Relaxed structures: Pt(111) on HfO2(001) (baddeleyite structure)

The metal film is strained to fit the substrate, and the learned potential PET-MAD placed it. DFT then relaxed the substrate's upper half and the film's two nearest planes, with the rest of the film rigid.

The substrate's slab alone (32 Hf and 64 O atoms), relaxed in r2SCAN+rVV10:
96
Lattice="10.1846 0 0 0 10.3677 0 0 0 29.5061" pbc="T T F"
O 1.488 1.514 5.5
O 6.58 1.514 5.5
O 1.488 6.698 5.5
O 6.58 6.698 5.5
O 3.795 4.166 5.854
O 8.887 4.166 5.854
O 3.795 9.35 5.854
O 8.887 9.35 5.854
Hf 0.268 0.239 6.414
Hf 5.36 0.239 6.414
Hf 0.268 5.423 6.414
Hf 5.36 5.423 6.414
Hf 2.623 2.763 6.657
Hf 7.715 2.763 6.657
Hf 2.623 7.946 6.657
Hf 7.715 7.946 6.657
O 4.128 1.546 7.155
O 9.22 1.546 7.155
O 4.128 6.729 7.155
O 9.22 6.729 7.155
O 1.038 3.871 7.583
O 6.131 3.871 7.583
O 1.038 9.055 7.583
O 6.131 9.055 7.583
O 1.408 1.202 8.057
O 6.501 1.202 8.057
O 1.408 6.386 8.057
O 6.501 6.386 8.057
O 3.356 3.508 8.587
O 8.449 3.508 8.587
O 3.356 8.692 8.587
O 8.449 8.692 8.587
Hf 5.029 2.372 8.974
Hf 10.122 2.372 8.974
Hf 5.029 7.555 8.974
Hf 10.122 7.555 8.974
Hf 2.172 4.947 9.362
Hf 7.265 4.947 9.362
Hf 2.172 10.131 9.362
Hf 7.265 10.131 9.362
O 3.828 0.927 9.732
O 8.92 0.927 9.732
O 3.828 6.111 9.732
O 8.92 6.111 9.732
O 0.587 3.844 10.377
O 5.68 3.844 10.377
O 0.587 9.028 10.377
O 5.68 9.028 10.377
O 1.056 1.32 10.68
O 6.148 1.32 10.68
O 1.056 6.504 10.68
O 6.148 6.504 10.68
O 2.944 4.243 11.218
O 8.037 4.243 11.218
O 2.944 9.427 11.218
O 8.037 9.427 11.218
Hf 4.582 0.235 11.625
Hf 9.674 0.235 11.625
Hf 4.582 5.419 11.625
Hf 9.674 5.419 11.625
Hf 1.735 2.82 12.008
Hf 6.827 2.82 12.008
Hf 1.735 8.004 12.008
Hf 6.827 8.004 12.008
O 3.397 1.668 12.402
O 8.489 1.668 12.402
O 3.397 6.852 12.402
O 8.489 6.852 12.402
O 0.267 3.987 12.916
O 5.359 3.987 12.916
O 0.267 9.171 12.916
O 5.359 9.171 12.916
O 0.622 1.32 13.426
O 5.715 1.32 13.426
O 0.622 6.504 13.426
O 5.715 6.504 13.426
O 2.643 3.656 13.817
O 7.735 3.656 13.817
O 2.643 8.84 13.817
O 7.735 8.84 13.817
Hf 4.135 2.424 14.332
Hf 9.227 2.424 14.332
Hf 4.135 7.608 14.332
Hf 9.227 7.608 14.332
Hf 1.404 4.953 14.572
Hf 6.496 4.953 14.572
Hf 1.404 10.137 14.572
Hf 6.496 10.137 14.572
O 2.962 1.029 15.142
O 8.054 1.029 15.142
O 2.962 6.213 15.142
O 8.054 6.213 15.142
O 0.181 3.678 15.48
O 5.274 3.678 15.48
O 0.181 8.862 15.48
O 5.274 8.862 15.48

The strained film alone (60 Pt atoms), relaxed in r2SCAN+rVV10:
60
Lattice="10.1846 0 0 0 10.3677 0 0 0 29.5061" pbc="T T F"
Pt 4.308 0.124 17.881
Pt 7.024 0.815 17.881
Pt 9.739 1.506 17.881
Pt 2.271 2.198 17.881
Pt 4.987 2.889 17.881
Pt 7.702 3.58 17.881
Pt 0.234 4.271 17.881
Pt 2.95 4.962 17.881
Pt 5.666 5.654 17.881
Pt 8.381 6.345 17.881
Pt 0.913 7.036 17.881
Pt 3.629 7.727 17.881
Pt 6.345 8.418 17.881
Pt 9.06 9.11 17.881
Pt 1.592 9.801 17.881
Pt 8.587 0.301 20.078
Pt 1.119 0.992 20.078
Pt 3.834 1.684 20.078
Pt 6.55 2.375 20.078
Pt 9.266 3.066 20.078
Pt 1.797 3.757 20.078
Pt 4.513 4.448 20.078
Pt 7.229 5.139 20.078
Pt 9.945 5.831 20.078
Pt 2.476 6.522 20.078
Pt 5.192 7.213 20.078
Pt 7.908 7.904 20.078
Pt 0.44 8.595 20.078
Pt 3.155 9.287 20.078
Pt 5.871 9.978 20.078
Pt 2.688 0.492 22.227
Pt 5.403 1.184 22.227
Pt 8.119 1.875 22.227
Pt 0.651 2.566 22.227
Pt 3.366 3.257 22.227
Pt 6.082 3.948 22.227
Pt 8.798 4.64 22.227
Pt 1.33 5.331 22.227
Pt 4.045 6.022 22.227
Pt 6.761 6.713 22.227
Pt 9.477 7.404 22.227
Pt 2.009 8.095 22.227
Pt 4.724 8.787 22.227
Pt 7.44 9.478 22.227
Pt 10.156 10.169 22.227
Pt 4.272 0.032 24.494
Pt 6.988 0.723 24.494
Pt 9.704 1.414 24.494
Pt 2.235 2.105 24.494
Pt 4.951 2.796 24.494
Pt 7.667 3.488 24.494
Pt 0.198 4.179 24.494
Pt 2.914 4.87 24.494
Pt 5.63 5.561 24.494
Pt 8.346 6.252 24.494
Pt 0.877 6.943 24.494
Pt 3.593 7.635 24.494
Pt 6.309 8.326 24.494
Pt 9.025 9.017 24.494
Pt 1.556 9.708 24.494
